Relaxed structures: amorphous B40W40Mo10Ti10

A learned potential made each cell by melting and quenching, and DFT then relaxed it at 0 K.

A cell of the glass, with its volume free (40 B, 10 Mo, 10 Ti and 40 W atoms), relaxed in r2SCAN:
100
Lattice="10.6809 0 0 0 10.6809 0 0 0 10.6809" pbc="T T T"
B 6.525 0.496 0.027
W 0.53 2.78 0.02
B 2.73 3.545 0.046
W 6.214 2.974 0.06
W 4.311 1.042 0.192
W 8.17 9.248 0.291
Mo 7.17 6.348 0.597
B 9.413 7.42 0.935
W 0.999 7.306 1.132
B 4.103 3.388 1.164
Mo 2.668 9.725 1.231
W 4.231 7.406 1.448
Ti 10.588 0.664 1.636
W 2.486 2.013 1.632
B 10.136 8.988 1.558
B 9.599 2.843 1.675
W 9.966 5.321 1.689
B 6.642 8.156 1.736
Mo 7.86 1.136 1.759
Ti 2.37 5.158 1.786
W 5.5 10.05 1.804
W 5.244 4.988 2.187
W 7.664 3.76 2.349
B 3.748 0.484 2.534
B 7.501 9.535 2.493
Ti 5.41 2.087 2.822
B 2.501 7.877 2.758
B 3.579 3.583 2.928
B 7.22 5.824 2.914
W 8.731 7.685 2.934
Ti 0.778 3.278 2.991
B 1.956 0.376 3.051
Mo 0.797 9.186 3.311
B 6.64 0.146 3.558
B 5.743 6.272 3.838
B 0.336 0.831 3.973
Mo 0.472 6.273 4.002
W 8.896 10.293 3.961
W 9.361 2.359 4.09
Ti 3.589 9.555 4.096
Mo 3.142 1.811 4.324
B 7.293 6.785 4.332
W 6.276 8.674 4.262
Ti 3.597 6.689 4.366
B 7.432 1.321 4.51
B 7.014 3.099 4.518
W 8.602 5.037 4.643
B 10.083 8.374 4.585
B 1.747 0.15 4.785
W 4.888 4.145 4.814
B 0.005 4.186 4.899
W 2.293 4.349 4.876
B 4.651 8.174 5.546
W 5.462 1.435 5.638
B 6.791 4.288 5.921
B 2.008 6.292 5.865
Mo 8.665 7.61 5.888
Ti 0.987 2.367 6.037
Mo 10.593 10.435 5.983
B 9.627 3.608 6.1
W 6.051 6.444 6.145
W 0.804 8.049 6.245
B 3.653 2.744 6.416
W 7.702 10.38 6.398
Ti 7.829 2.371 6.607
W 3.039 0.418 6.679
Ti 0.3 5.248 6.907
W 5.291 9.544 7.064
W 3.301 7.785 7.154
W 3.034 4.864 7.336
B 9.381 0.838 7.479
B 7.22 8.286 7.538
W 8.096 5.073 7.592
B 10.018 7.141 7.617
W 5.48 3.723 7.66
B 1.22 9.58 7.82
B 1.271 3.442 8.171
W 9.388 9.219 8.245
W 9.783 3.133 8.276
W 0.666 0.966 8.501
Mo 5.84 1.153 8.522
Mo 5.576 6.753 8.642
W 3.1 2.375 8.742
B 7.181 9.792 8.679
B 7.396 3.102 8.771
B 3.211 6.373 8.936
W 1.245 7.606 8.965
W 3.066 10.096 9.079
B 7.446 8.01 9.281
W 8.366 1.065 9.434
B 6.651 4.762 9.376
W 9.437 6.632 9.662
Ti 1.299 5.029 9.798
B 3.611 7.922 9.765
W 5.425 9.119 10.01
W 4.367 4.885 10.146
W 0.338 9.604 10.272
B 1.801 0.766 10.489
W 8.688 4.01 10.456
B 2.77 6.62 10.601

A cell of the glass, with its volume free (40 B, 10 Mo, 10 Ti and 40 W atoms), relaxed in r2SCAN:
100
Lattice="10.6681 0 0 0 10.6681 0 0 0 10.6681" pbc="T T T"
Mo 1.952 8.518 0.206
B 5.415 0.442 0.309
B 1.267 1.855 0.305
B 6.168 7.381 0.34
B 0.83 0.058 0.494
Ti 2.132 4.021 0.686
W 3.022 0.521 0.88
W 10.059 3.297 0.9
Ti 7.374 9.519 1.004
Ti 4.663 2.921 1.054
B 2.453 6.284 1.08
Mo 0.082 6.299 1.303
B 9.158 8.071 1.632
W 9.48 0.849 1.713
W 4.652 7.259 1.94
B 3.424 9.167 1.912
Mo 7.603 3.416 1.998
B 3.738 5.071 1.999
W 7.584 6.48 2.067
Mo 0.35 9.415 2.253
B 7.381 1.075 2.369
B 0.63 4.331 2.424
Ti 5.3 10.461 2.501
Ti 1.274 1.901 2.646
B 2.083 5.284 2.592
B 3.776 1.565 2.661
B 7.901 8.433 2.875
Ti 2.017 7.631 2.963
W 5.801 4.896 3.27
W 9.335 4.819 3.509
B 0.678 5.822 3.523
B 4.087 8.761 3.519
W 2.659 10.472 3.688
Mo 9.786 7.587 3.821
W 6.009 1.954 3.902
W 9.013 2.182 3.983
W 7.846 10.19 3.963
W 3.63 3.184 4.168
W 6.08 7.838 4.196
W 3.556 5.842 4.323
B 7.652 6.082 4.447
W 10.474 0.065 4.463
W 1.113 3.837 4.634
B 1.004 8.876 4.652
B 1.773 1.609 4.913
W 7.351 3.782 5.201
B 3.536 1.187 5.325
W 5.004 10.188 5.274
B 8.037 7.476 5.409
W 3.076 8.248 5.497
Mo 1.132 6.62 5.576
B 9.779 3.776 5.653
B 2.968 4.576 6.079
Ti 7.695 0.954 6.298
Ti 6.105 5.879 6.278
W 1.81 10.404 6.334
B 5.105 7.897 6.44
W 9.758 8.553 6.363
W 0.024 1.91 6.519
W 5.307 2.357 6.489
W 8.88 5.649 6.527
W 7.014 9.026 6.592
Mo 2.605 2.459 6.889
B 3.903 0.668 6.984
W 0.914 4.641 7.23
B 5.722 0.304 7.331
B 9.386 3.551 7.421
W 3.554 6.361 7.416
B 0.021 6.622 7.517
B 10.517 10.372 7.605
B 8.786 10.121 7.697
W 4.119 9.36 7.867
W 7.187 3.645 8.13
W 1.371 8.367 8.091
B 6.584 1.563 8.262
B 8.263 8.504 8.333
B 7.362 5.862 8.36
B 5.573 5.354 8.488
B 9.725 7.599 8.496
W 9.04 1.542 8.573
Ti 3.715 3.944 8.73
Mo 5.969 7.533 8.716
W 1.578 0.455 9.013
W 4.465 1.158 9.118
Mo 0.775 3.046 9.143
Mo 6.968 10.208 9.104
W 9.516 5.214 9.241
B 3.306 7.754 9.215
W 1.65 5.966 9.501
Ti 9.944 9.562 9.879
B 2.784 2.263 10.04
B 10.654 7.361 9.959
B 8.303 3.613 10.21
W 8.314 7.328 10.233
B 10.383 1.202 10.288
B 8.558 0.443 10.448
W 4.218 5.955 10.355
W 6.677 5.073 10.542
W 7.003 1.907 10.612
W 4.651 9.108 10.585

A cell of the glass, with its volume free (40 B, 10 Mo, 10 Ti and 40 W atoms), relaxed in r2SCAN:
100
Lattice="10.7063 0 0 0 10.7063 0 0 0 10.7063" pbc="T T T"
W 7.722 5.552 0.026
Mo 0.417 0.213 0.241
W 7.109 2.629 0.186
B 9.085 3.574 0.232
B 8.439 0.684 0.286
B 10.637 2.73 0.418
Mo 2.168 5.555 0.373
W 4.699 5.791 0.421
W 6.032 8.176 0.448
Ti 2.351 8.559 0.406
B 8.238 7.54 0.466
W 4.155 3.137 0.714
B 0.131 8.622 1.034
W 3.301 0.672 1.182
B 6.133 4.304 1.154
Mo 8.634 9.498 1.183
W 6.218 0.368 1.349
B 4.487 9.497 1.268
W 10.421 4.764 1.436
W 9.403 1.787 1.885
W 1.552 2.854 1.974
B 1.296 0.661 2.155
W 6.354 6.24 2.404
W 9.204 7.155 2.377
Ti 3.893 7.692 2.43
W 8.004 4.165 2.482
B 7.164 2.052 2.558
W 1.164 7.105 2.626
B 4.27 10.092 2.848
W 3.155 5 2.899
B 3.612 2.657 3.042
W 0.06 9.761 2.95
W 6.372 9.028 3.214
B 0.428 1.384 3.445
B 0.918 4.714 3.364
B 8.615 8.966 3.488
B 9.816 5.335 3.557
W 5.313 1.187 3.658
Ti 8.354 0.422 4.014
W 2.556 0.643 3.954
W 10.092 3.206 4.222
B 2.905 7.027 4.246
B 6.778 4.962 4.252
W 5.133 6.575 4.66
W 7.895 7.006 4.735
W 7.117 2.736 4.781
W 2.019 3.112 4.764
W 4.678 3.923 4.761
B 8.521 4.701 4.761
W 1.7 8.783 4.912
Mo 0.284 6.192 5.226
Ti 4.225 9.302 5.163
B 6.217 10.565 5.182
Mo 9.88 8.719 5.319
B 6.4 8.594 5.432
Mo 0.257 0.696 5.556
B 9.032 1.906 5.78
B 8.872 3.677 6.186
B 1.617 4.83 6.222
Mo 4.565 1.293 6.326
B 2.413 10.597 6.256
W 2.976 6.576 6.365
W 7.09 4.887 6.521
B 2.298 1.692 6.616
B 7.819 8.483 6.551
B 5.46 3.389 6.781
B 4.834 5.176 6.792
B 0.912 7.803 6.859
B 0.775 9.571 6.888
W 0.237 3.231 6.989
W 5.961 7.157 7.186
B 9.689 1.42 7.274
W 3.194 3.815 7.284
W 9.322 6.843 7.311
W 6.142 9.919 7.314
Ti 7.442 2.004 7.449
W 9.058 10.098 7.5
W 2.828 8.939 7.864
W 0.959 5.778 8.14
W 0.964 0.713 8.186
B 5.363 1.022 8.431
B 7.415 5.931 8.502
Ti 9.067 4.392 8.655
Ti 3.806 6.449 8.796
Ti 5.716 4.298 8.939
B 5.513 8.375 8.949
Mo 3.31 1.747 8.954
W 7.955 8.164 9.082
Ti 0.309 8.874 9.103
W 9.48 1.799 9.428
B 6.055 6.673 9.425
Ti 7.078 0.027 9.54
Mo 1.297 3.309 9.641
B 3.467 4.173 9.561
B 1.795 7.18 9.555
Mo 4.492 10.065 9.831
B 9.243 10.247 9.784
B 2.277 10.467 9.768
B 5.253 1.513 10.189
W 10.397 6.831 10.5

A cell of the glass, with its volume free (40 B, 10 Mo, 10 Ti and 40 W atoms), relaxed in r2SCAN:
100
Lattice="10.6648 0 0 0 10.6648 0 0 0 10.6648" pbc="T T T"
B 4.677 2.312 0.105
B 1.184 7.697 0.065
W 2.494 3.096 0.231
Mo 7.537 6.844 0.323
B 0.237 2.648 0.378
Mo 6.419 4.091 0.432
W 6.482 1.087 0.547
B 4.168 4.757 0.522
B 5.167 8.043 0.618
B 5.014 9.946 0.765
W 2.603 6.392 1.029
Ti 10.212 6.389 1.134
W 3.349 0.683 1.534
W 6.963 8.999 1.643
B 8.111 5.184 1.744
W 8.887 2.937 1.811
B 9.107 8.223 1.85
Mo 0.667 4.135 1.889
Mo 9.062 10.529 1.905
W 5.405 6.214 2.027
W 0.826 8.852 1.984
W 4.79 2.904 2.158
W 0.661 1.306 2.348
B 6.87 2.366 2.456
B 2.472 2.67 2.54
W 4.146 8.749 2.536
W 5.995 0.343 3.117
W 3.388 4.684 3.132
B 10.037 7.307 3.069
B 3.389 6.859 3.213
W 6.796 4.393 3.445
W 7.905 6.964 3.372
B 2.199 8.104 3.439
W 1.243 6.19 3.543
B 6.148 8.381 3.62
B 10.548 10.201 3.607
B 3.97 10.588 3.555
B 10.202 2.8 3.717
Ti 9.55 5.024 4.034
W 8.294 1.73 4.069
B 5.939 2.44 4.135
W 3.613 1.826 4.387
W 1.395 3.524 4.446
W 8.152 9.675 4.397
W 2.109 10.046 4.378
Mo 4.926 6.438 4.934
W 10.602 8.249 4.924
B 6.86 7.893 5.116
Ti 5.11 9.547 5.303
B 7.048 3.289 5.42
B 2.86 5.136 5.384
Ti 0.4 1.068 5.478
Ti 2.633 7.568 5.522
W 7.256 5.541 5.836
Mo 6.412 1.181 5.924
W 4.813 3.761 5.929
B 9.356 6.486 5.972
B 8.659 0.51 6.082
B 3.173 9.524 6.245
Ti 9.214 2.8 6.305
W 0.731 5.639 6.322
B 9.594 9.678 6.264
B 6.088 7.486 6.556
W 2.161 3.27 6.84
Mo 3.471 0.921 6.865
W 7.341 9.321 6.986
Ti 1.314 9.639 7.24
B 5.497 5.878 7.398
W 3.267 5.726 7.514
B 5.451 10.527 7.626
B 1.322 1.17 7.746
B 5.375 1.867 7.719
W 9.93 7.93 7.729
W 4.314 8.312 7.661
W 6.884 3.626 7.77
W 9.269 5.034 7.771
B 1.634 7.271 7.759
Mo 9.83 0.26 8.053
W 7.342 6.912 8.328
Mo 7.274 0.943 8.555
B 8.812 2.726 8.618
Ti 0.379 2.914 8.746
B 2.5 1.931 8.786
Ti 4.325 3.536 8.875
B 8.314 9.263 8.921
B 1.22 8.324 9.135
B 2.716 7.09 9.299
Ti 0.848 5.758 9.358
W 4.284 0.637 9.473
B 9.284 6.499 9.537
W 6.089 9.206 9.587
B 3.051 5.185 9.822
W 5.005 6.409 9.779
B 7.618 2.675 9.953
W 1.364 0.475 10.095
W 9.091 4.33 10.295
Mo 9.937 8.716 10.315
W 9.378 1.292 10.433
W 3.17 8.972 10.484
B 7.987 10.112 10.459

A cell of the glass, with its volume free (40 B, 10 Mo, 10 Ti and 40 W atoms), relaxed in r2SCAN:
100
Lattice="10.6421 0 0 0 10.6421 0 0 0 10.6421" pbc="T T T"
W 0.716 4.81 0.481
Mo 3.292 5.633 0.49
Mo 1.434 8.05 0.467
W 8.003 0.203 0.563
B 1.074 1.502 0.841
W 2.878 2.899 0.821
Ti 9.429 2.452 0.875
W 5.194 1.428 0.992
Ti 2.829 10.52 1.001
W 7.412 7.086 1.092
B 5.178 6.884 1.331
B 10.222 9.048 1.295
Mo 5.409 9.312 1.748
W 5.178 4.397 1.845
Mo 7.93 4.743 1.874
W 9.981 6.783 1.941
B 1.604 6.34 2.02
B 10.021 4.202 2.196
Ti 10.48 0.374 2.35
B 6.658 0.286 2.463
W 8.324 9.116 2.575
W 1.057 2.741 2.677
B 4.01 2.715 2.749
W 3.488 7.41 2.731
B 8.267 0.823 2.904
B 0.636 5.057 2.92
W 6.581 2.4 3.11
B 3.032 9.68 3.073
W 2.748 4.747 3.329
W 0.713 8.747 3.367
W 6.141 7.178 3.467
B 6.386 4.722 3.617
B 9.527 5.233 3.594
W 4.381 0.762 3.721
W 9.137 2.754 3.715
B 4.562 9.13 3.894
B 2.867 2.421 4.137
B 7.94 4.838 4.188
B 0.106 1.541 4.391
B 4.318 5.931 4.422
B 2.856 8.767 4.509
Ti 8.695 7.347 4.629
Ti 6.632 9.774 4.588
W 0.655 6.444 4.707
Mo 1.809 0.37 4.779
Ti 4.704 3.612 4.759
B 2.756 6.875 4.835
W 9.451 10.326 4.794
W 1.108 3.514 5.248
B 5.711 1.394 5.368
W 4.539 7.812 5.634
Mo 6.335 5.562 5.696
B 10.39 8.477 5.672
W 7.153 3.142 5.77
Mo 9.341 4.874 5.838
B 6.777 7.741 5.789
Ti 9.793 2.178 6.392
Ti 3.33 2.273 6.477
Mo 3.311 5.387 6.537
W 1.909 8.439 6.539
W 7.615 0.739 6.582
Ti 4.507 10.35 6.56
B 0.85 5.364 6.748
B 7.885 6.674 6.834
B 2.147 0.03 6.881
B 5.566 1.857 7.155
B 1.753 3.901 7.201
W 7.964 8.898 7.22
W 10.44 10.116 7.403
W 10.064 7.01 7.473
B 3.809 8.278 7.808
W 1.23 1.762 7.948
W 5.234 4.03 7.925
W 5.737 7.063 7.898
B 7.028 2.557 8.004
W 7.893 4.752 8.118
W 10.572 4.255 8.556
B 4.865 9.464 8.642
B 7.938 6.946 8.745
Ti 1.857 6.619 8.829
B 0.693 8.545 8.817
W 6.483 0.471 8.913
Mo 9.097 1.922 8.947
B 4.042 5.848 8.895
W 2.54 9.821 8.931
B 8.634 10.26 9.045
W 4.11 1.591 9.136
W 2.696 3.959 9.075
B 9.353 5.951 9.568
Mo 6.805 8.748 9.806
W 9.423 8.249 9.943
B 2.025 1.294 9.976
B 0.707 2.52 10.017
B 8.82 4.194 10.107
W 6.005 5.698 10.133
W 4.147 7.949 10.211
W 0.118 10.635 10.186
W 6.873 3.017 10.283
B 4.71 3.687 10.294
B 4.723 10.168 10.291

A cell of the glass, with its volume free (40 B, 10 Mo, 10 Ti and 40 W atoms), relaxed in r2SCAN:
100
Lattice="10.6587 0 0 0 10.6587 0 0 0 10.6587" pbc="T T T"
Mo 8.552 4.463 0.066
W 6.536 6.311 0.334
W 2.608 0.886 0.447
Mo 6.797 2.091 0.5
W 3.667 7.257 0.5
W 10.549 0.379 0.576
W 2.774 3.617 0.559
B 4.527 1.956 0.689
Ti 0.482 6.409 0.668
B 6.92 10.581 1.039
W 5.859 8.693 1.216
B 8.474 0.712 1.317
W 8.744 8.771 1.328
B 3.542 9.494 1.254
B 1.097 2.313 1.421
B 8.763 6.393 1.415
W 5.441 3.819 1.769
Ti 1.2 9.04 1.841
W 9.524 2.662 2.047
B 9.72 5.108 2.169
W 5.002 0.429 2.266
Mo 3.258 5.502 2.33
B 5.359 6.521 2.319
B 2.871 10.442 2.677
W 3.13 2.287 2.782
W 1.059 4.178 2.779
B 7.002 9.989 2.781
W 7.507 5.045 2.923
B 1.638 7.177 2.943
W 0.96 0.932 3.104
W 7.3 1.678 3.276
W 9.939 7.184 3.289
Ti 3.908 8.268 3.305
W 6.926 7.764 3.438
Ti 9.261 10.297 3.501
B 8.487 3.381 3.863
B 3.845 0.303 4.213
B 3.055 4.05 4.27
W 5.071 5.334 4.29
W 1.268 9.063 4.458
W 9.87 4.942 4.623
W 4.905 2.438 4.722
W 10.188 2.407 4.825
W 5.989 10.166 4.83
W 2.06 6.109 4.865
B 1.416 3.885 5.053
B 0.198 0.304 5.208
B 6.833 1.43 5.348
W 2.168 1.548 5.594
Mo 7.631 6.108 5.562
Mo 7.987 8.591 5.706
B 9.991 9.549 5.664
W 7.428 3.432 5.77
W 3.473 9.314 5.814
W 5.284 7.447 5.918
B 4.238 0.712 5.974
W 10.373 7.338 6.003
Mo 8.647 0.674 6.381
B 5.767 5.066 6.492
B 1.889 7.834 6.504
W 3.494 4.304 6.555
B 0.286 1.807 6.782
B 3.917 2.167 7.001
B 9.373 2.825 6.992
B 9.33 5.496 6.987
W 0.62 4.515 7.091
B 2.26 6.221 7.12
W 1.008 9.946 7.2
Mo 5.947 1.179 7.281
B 5.278 9.543 7.341
B 5.707 3.621 7.458
B 8.694 7.025 7.537
B 7 9.969 7.499
Ti 9.155 9.181 7.861
Mo 3.409 0.221 8.075
W 7.387 5.253 8.2
W 3.555 8.03 8.21
W 1.938 2.384 8.319
B 9.404 4.098 8.342
W 6.729 7.921 8.274
Ti 0.49 7.321 8.463
Ti 7.587 2.629 8.618
W 4.882 5.743 8.582
W 10.065 1.368 8.69
Ti 2.319 5.129 9.157
B 0.064 9.917 9.222
B 1.343 0.461 9.252
Mo 4.524 2.852 9.266
B 10.378 5.281 9.381
Ti 8.009 10.592 9.71
B 2.09 7.106 9.811
B 5.234 7.812 9.808
Mo 8.837 7.138 9.876
W 2.016 9.194 10.049
Ti 5.061 10.416 10.022
B 6.232 4.245 10.113
W 0.269 3.365 10.315
B 10.377 8.779 10.463
B 8.962 1.987 10.554
B 4.563 4.965 10.652
